Relaxed structures: P63mc ZnO(11-20) on Fddd Ag2SO4(001)

2 cells of ZnO(11-20) on 2 of Ag2SO4(001), with [1-100] along [100]; the film is strained by +3.1% and −2.4% in the plane and −0.6% along its normal. The learned potential PET-MAD placed the film on the substrate, for up to three pairs of terminations. DFT then relaxed up to 6 Å on each side of the interface, with the rest of the substrate held and the rest of the film rigid, and the same atoms of each slab alone.

The interface (24 Ag, 104 O, 12 S and 56 Zn atoms), relaxed in r2SCAN+rVV10:
196
Lattice="5.7743 0 0 0 10.1552 0 0 0 53.76" pbc="T T F"
O 2.289 1.649 6.819
O 0.593 3.422 6.821
O 5.176 6.727 6.819
O 3.48 8.5 6.821
S 1.444 2.54 7.65
S 4.332 7.617 7.65
Ag 4.267 0.809 7.749
Ag 4.402 4.308 7.743
Ag 1.38 5.886 7.749
Ag 1.515 9.386 7.743
O 0.577 1.674 8.524
O 2.321 3.407 8.512
O 3.464 6.751 8.524
O 5.208 8.484 8.512
O 3.74 0.867 10.111
O 4.92 4.212 10.111
O 0.853 5.945 10.111
O 2.033 9.289 10.111
Ag 0.043 1.814 10.895
Ag 2.838 3.274 10.888
Ag 2.93 6.892 10.895
Ag 5.726 8.352 10.888
S 2.887 0 10.964
S 0 5.078 10.964
O 2.043 0.868 11.824
O 0.844 4.21 11.824
O 4.93 5.945 11.824
O 3.731 9.287 11.824
O 5.175 1.671 13.262
O 3.487 3.407 13.262
O 2.288 6.749 13.262
O 0.6 8.484 13.262
Ag 1.444 0.698 14.12
S 4.331 2.539 14.12
Ag 1.444 4.38 14.12
Ag 4.331 5.776 14.12
S 1.444 7.616 14.12
Ag 4.331 9.457 14.12
O 3.487 1.671 14.979
O 5.175 3.407 14.979
O 0.6 6.749 14.979
O 2.288 8.484 14.979
O 0.844 0.868 16.416
O 2.043 4.21 16.416
O 3.731 5.945 16.416
O 4.93 9.287 16.416
S 0 0 17.275
Ag 2.887 1.841 17.275
Ag 0 3.237 17.275
S 2.887 5.078 17.275
Ag 0 6.918 17.275
Ag 2.887 8.314 17.275
O 4.93 0.868 18.133
O 3.731 4.21 18.133
O 2.043 5.945 18.133
O 0.844 9.287 18.133
O 5.027 6.555 19.509
O 3.68 8.592 19.527
O 2.159 1.577 19.695
O 0.68 3.487 19.713
Ag 4.526 0.825 20.418
Ag 1.469 5.798 20.414
S 4.38 7.588 20.37
Ag 4.328 4.319 20.466
Ag 1.503 9.384 20.452
S 1.454 2.542 20.578
O 5.426 8.27 21.174
O 3.411 6.919 21.275
O 2.426 3.313 21.402
O 0.526 1.835 21.511
O 2.972 0.204 22.057
O 0.994 5.776 22.759
O 4.727 4.509 22.866
Ag 0.513 8.273 23.437
S 3.278 10.034 23.455
O 4.078 8.819 23.581
S 5.77 5.162 23.674
Ag 2.878 6.752 23.678
Ag 2.982 3.27 23.772
Ag 0.563 1.68 24.038
O 3.983 1.06 24.067
O 1.973 9.821 24.188
O 0.66 4.158 24.547
O 5.187 6.263 24.505
O 1.786 1.858 26.046
O 3.695 4.218 26.045
O 2.054 6.841 26.01
Zn 3.585 1.182 26.246
Zn 3.854 6.129 26.201
Zn 2.121 8.737 26.234
Zn 1.856 3.776 26.27
O 3.836 9.47 26.308
Zn 0.86 1.19 27.632
Zn 4.741 3.753 27.632
Zn 0.989 6.334 27.594
O 4.771 1.797 27.668
O 4.866 6.83 27.686
Zn 4.862 8.81 27.731
O 0.964 9.375 27.669
O 0.824 4.372 27.757
O 1.899 1.762 29.243
Zn 3.798 1.203 29.29
Zn 1.89 3.741 29.3
O 3.771 4.311 29.276
Zn 3.837 6.286 29.291
O 1.952 6.86 29.253
Zn 1.961 8.841 29.295
O 3.838 9.389 29.342
Zn 0.926 1.219 30.873
O 4.812 1.78 30.877
Zn 4.796 3.758 30.866
O 0.909 4.313 30.896
Zn 0.954 6.29 30.858
O 4.836 6.838 30.888
Zn 4.837 8.816 30.911
O 0.938 9.395 30.881
Zn 3.82 1.213 32.483
O 1.931 1.77 32.483
Zn 1.922 3.752 32.481
O 3.814 4.309 32.481
Zn 3.82 6.291 32.483
O 1.931 6.847 32.483
Zn 1.922 8.829 32.481
O 3.814 9.387 32.481
Zn 0.933 1.213 34.089
O 4.818 1.77 34.089
Zn 4.809 3.752 34.087
O 0.927 4.309 34.087
Zn 0.933 6.291 34.089
O 4.818 6.847 34.089
Zn 4.809 8.829 34.087
O 0.927 9.387 34.087
Zn 3.82 1.213 35.696
O 1.931 1.77 35.696
Zn 1.922 3.752 35.694
O 3.814 4.309 35.694
Zn 3.82 6.291 35.696
O 1.931 6.847 35.696
Zn 1.922 8.829 35.694
O 3.814 9.387 35.694
Zn 0.933 1.213 37.302
O 4.818 1.77 37.302
Zn 4.809 3.752 37.3
O 0.927 4.309 37.3
Zn 0.933 6.291 37.302
O 4.818 6.847 37.302
Zn 4.809 8.829 37.3
O 0.927 9.387 37.3
Zn 3.82 1.213 38.909
O 1.931 1.77 38.909
Zn 1.922 3.752 38.907
O 3.814 4.309 38.907
Zn 3.82 6.291 38.909
O 1.931 6.847 38.909
Zn 1.922 8.829 38.907
O 3.814 9.387 38.907
Zn 0.933 1.213 40.515
O 4.818 1.77 40.515
Zn 4.809 3.752 40.514
O 0.927 4.309 40.513
Zn 0.933 6.291 40.515
O 4.818 6.847 40.515
Zn 4.809 8.829 40.514
O 0.927 9.387 40.513
Zn 3.82 1.213 42.122
O 1.931 1.77 42.122
Zn 1.922 3.752 42.12
O 3.814 4.309 42.119
Zn 3.82 6.291 42.122
O 1.931 6.847 42.122
Zn 1.922 8.829 42.12
O 3.814 9.387 42.119
Zn 0.919 1.203 43.699
O 4.805 1.761 43.732
Zn 4.826 3.741 43.696
O 0.939 4.301 43.731
Zn 0.919 6.28 43.699
O 4.805 6.839 43.732
Zn 4.826 8.819 43.696
O 0.939 9.379 43.731
O 1.913 1.774 45.319
O 3.831 4.314 45.316
O 1.913 6.852 45.319
O 3.831 9.392 45.316
Zn 3.787 1.209 45.376
Zn 1.957 3.748 45.376
Zn 3.787 6.287 45.376
Zn 1.957 8.825 45.376
Zn 0.719 1.089 46.679
Zn 5.029 3.627 46.671
Zn 0.719 6.166 46.679
Zn 5.029 8.705 46.671
O 4.78 1.795 46.926
O 0.966 4.333 46.926
O 4.78 6.872 46.926
O 0.966 9.41 46.926

The strained slab of P63mc ZnO(11-20) alone (56 O and 56 Zn atoms), relaxed in r2SCAN+rVV10:
112
Lattice="5.7743 0 0 0 10.1552 0 0 0 34.56" pbc="T T F"
O 1.892 1.795 6.856
O 3.851 4.334 6.854
O 1.892 6.873 6.857
O 3.851 9.412 6.856
Zn 3.604 1.089 7.105
Zn 2.14 3.628 7.112
Zn 3.605 6.167 7.105
Zn 2.14 8.706 7.112
Zn 0.9 1.209 8.406
Zn 4.842 3.747 8.405
Zn 0.9 6.287 8.406
Zn 4.842 8.825 8.405
O 4.8 1.774 8.466
O 0.941 4.314 8.468
O 4.8 6.852 8.465
O 0.942 9.391 8.468
O 1.92 1.76 10.049
O 3.823 4.299 10.048
O 1.919 6.838 10.049
O 3.822 9.377 10.048
Zn 3.807 1.202 10.087
Zn 1.935 3.74 10.088
Zn 3.807 6.279 10.087
Zn 1.935 8.818 10.089
Zn 0.931 1.209 11.655
O 4.82 1.766 11.667
Zn 4.809 3.746 11.654
O 0.92 4.306 11.666
Zn 0.931 6.286 11.655
O 4.821 6.843 11.667
Zn 4.809 8.824 11.654
O 0.92 9.384 11.667
Zn 3.818 1.205 13.262
O 1.929 1.762 13.262
Zn 1.92 3.744 13.26
O 3.812 4.301 13.26
Zn 3.818 6.283 13.262
O 1.929 6.839 13.262
Zn 1.92 8.821 13.26
O 3.812 9.379 13.26
Zn 0.93 1.205 14.868
O 4.816 1.762 14.868
Zn 4.807 3.744 14.867
O 0.925 4.301 14.866
Zn 0.93 6.283 14.868
O 4.816 6.839 14.868
Zn 4.807 8.821 14.867
O 0.925 9.379 14.866
Zn 3.818 1.205 16.475
O 1.929 1.762 16.475
Zn 1.92 3.744 16.473
O 3.812 4.301 16.473
Zn 3.818 6.283 16.475
O 1.929 6.839 16.475
Zn 1.92 8.821 16.473
O 3.812 9.379 16.473
Zn 0.93 1.205 18.081
O 4.816 1.762 18.081
Zn 4.807 3.744 18.08
O 0.925 4.301 18.079
Zn 0.93 6.283 18.081
O 4.816 6.839 18.081
Zn 4.807 8.821 18.08
O 0.925 9.379 18.079
Zn 3.818 1.205 19.688
O 1.929 1.762 19.688
Zn 1.92 3.744 19.686
O 3.812 4.301 19.686
Zn 3.818 6.283 19.688
O 1.929 6.839 19.688
Zn 1.92 8.821 19.686
O 3.812 9.379 19.686
Zn 0.93 1.205 21.294
O 4.816 1.762 21.294
Zn 4.807 3.744 21.293
O 0.925 4.301 21.292
Zn 0.93 6.283 21.294
O 4.816 6.839 21.294
Zn 4.807 8.821 21.293
O 0.925 9.379 21.292
Zn 3.818 1.205 22.901
O 1.929 1.762 22.901
Zn 1.92 3.744 22.899
O 3.812 4.301 22.898
Zn 3.818 6.283 22.901
O 1.929 6.839 22.901
Zn 1.92 8.821 22.899
O 3.812 9.379 22.898
Zn 0.917 1.195 24.478
O 4.803 1.753 24.512
Zn 4.824 3.733 24.475
O 0.937 4.293 24.51
Zn 0.917 6.272 24.478
O 4.803 6.831 24.512
Zn 4.824 8.811 24.475
O 0.937 9.371 24.51
O 1.911 1.766 26.098
O 3.829 4.306 26.095
O 1.911 6.844 26.098
O 3.829 9.384 26.095
Zn 3.785 1.201 26.155
Zn 1.955 3.74 26.155
Zn 3.785 6.279 26.155
Zn 1.955 8.817 26.155
Zn 5.027 3.619 27.45
Zn 5.027 8.697 27.45
Zn 0.717 1.081 27.458
Zn 0.717 6.158 27.458
O 4.778 1.787 27.705
O 0.964 4.325 27.706
O 4.778 6.864 27.705
O 0.964 9.402 27.706
